Relaxed structures: Fm-3m Al(111) on Pm-3m ZrRh3(111)

4 cells of Al(111) on 1 of ZrRh3(111), with [01-1] along [10-1]; the film is strained by −1.4% and −1.4% in the plane and +1.3% along its normal. The learned potential PET-MAD placed the film on the substrate, for up to three pairs of terminations. DFT then relaxed up to 6 Å on each side of the interface, with the rest of the substrate held and the rest of the film rigid, and the same atoms of each slab alone.

The interface (Al24Rh18Zr6), relaxed in r2SCAN+rVV10:
48
Lattice="5.5464 0 0 -2.7732 4.8034 0 0 0 38.4" pbc="T T F"
Rh 0.003 1.613 6.734
Rh -1.376 3.999 6.731
Rh 1.379 4.001 6.731
Zr 2.776 1.602 6.756
Rh 1.391 0.806 8.932
Rh 4.155 0.804 8.934
Zr -0.004 3.205 8.936
Rh 2.773 3.197 8.933
Zr 0 0 11.194
Rh 2.773 0 11.194
Rh -1.387 2.402 11.194
Rh 1.387 2.402 11.194
Zr 2.778 1.599 13.403
Rh 0.003 1.608 13.455
Rh -1.38 3.999 13.457
Rh 1.382 3.997 13.456
Rh 1.428 0.817 15.695
Rh 4.145 0.809 15.688
Rh 2.78 3.159 15.695
Zr 0.006 3.199 15.781
Zr -2.76 4.797 17.705
Rh 2.785 0.031 18.109
Rh 1.428 2.379 18.115
Rh 4.14 2.377 18.109
Al 0.007 3.2 19.984
Al 1.402 0.799 20.136
Al 4.16 0.802 20.132
Al 2.783 3.192 20.136
Al 0 1.612 22.41
Al 2.771 1.604 22.437
Al -1.375 3.998 22.413
Al 1.379 4 22.41
Al 2.757 0.011 24.737
Al 5.531 0.011 24.737
Al 1.371 2.413 24.737
Al 4.144 2.413 24.737
Al 1.371 0.812 27.064
Al 4.144 0.812 27.064
Al -0.016 3.213 27.064
Al 2.757 3.213 27.064
Al -0.011 1.612 29.383
Al 2.762 1.612 29.383
Al -1.398 4.013 29.383
Al 1.376 4.013 29.383
Al 2.766 0.004 31.721
Al 5.539 0.004 31.721
Al 1.379 2.406 31.721
Al 4.152 2.406 31.721

The strained slab of Fm-3m Al(111) alone (Al24), relaxed in r2SCAN+rVV10:
24
Lattice="5.5464 0 0 -2.7732 4.8034 0 0 0 25.6" pbc="T T F"
Al 1.386 0.798 6.98
Al 4.159 0.798 6.98
Al -0.001 3.2 6.98
Al 2.773 3.2 6.98
Al 0.003 1.605 9.318
Al 2.776 1.605 9.318
Al -1.384 4.007 9.318
Al 1.39 4.007 9.318
Al 0.001 0.008 11.636
Al 2.775 0.008 11.636
Al -1.385 2.41 11.636
Al 1.388 2.41 11.636
Al 1.388 0.809 13.963
Al 4.161 0.809 13.963
Al 0.001 3.21 13.963
Al 2.775 3.21 13.963
Al 0.006 1.609 16.282
Al 2.779 1.609 16.282
Al -1.381 4.01 16.282
Al 1.393 4.01 16.282
Al 0.009 0.001 18.62
Al 2.783 0.001 18.62
Al -1.377 2.403 18.62
Al 1.396 2.403 18.62
